Relaxed crystal structures

CoBe4 (I4/m), relaxed in r2SCAN:
{"group": "I4/m", "cell": {"a": 5.601, "c": 2.59}, "sites": [["Co", "2a", 0, 0, 0], ["Be", "8h", 0.2007, 0.3975, 0]]}

CoBe4 (I4/m), relaxed in OFR2:
{"group": "I4/m", "cell": {"a": 5.606, "c": 2.59}, "sites": [["Co", "2a", 0, 0, 0], ["Be", "8h", 0.2, 0.397, 0]]}

MnAu4 (I4/m), relaxed in r2SCAN:
{"group": "I4/m", "cell": {"a": 6.517, "c": 4.015}, "sites": [["Mn", "2a", 0, 0, 0], ["Au", "8h", 0.2044, 0.3982, 0]]}

MnRh4 (I4/m), relaxed in r2SCAN:
{"group": "I4/m", "cell": {"a": 6.003, "c": 3.81}, "sites": [["Mn", "2a", 0, 0, 0], ["Rh", "8h", 0.1987, 0.3976, 0]]}

VAu4 (I4/m), relaxed in r2SCAN:
{"group": "I4/m", "cell": {"a": 6.523, "c": 3.997}, "sites": [["V", "2a", 0, 0, 0], ["Au", "8h", 0.2052, 0.3968, 0]]}

Ti4Fe (I4/m), relaxed in r2SCAN:
{"group": "I4/m", "cell": {"a": 7.139, "c": 3.049}, "sites": [["Ti", "8h", 0.2251, 0.4134, 0], ["Fe", "2a", 0, 0, 0]]}
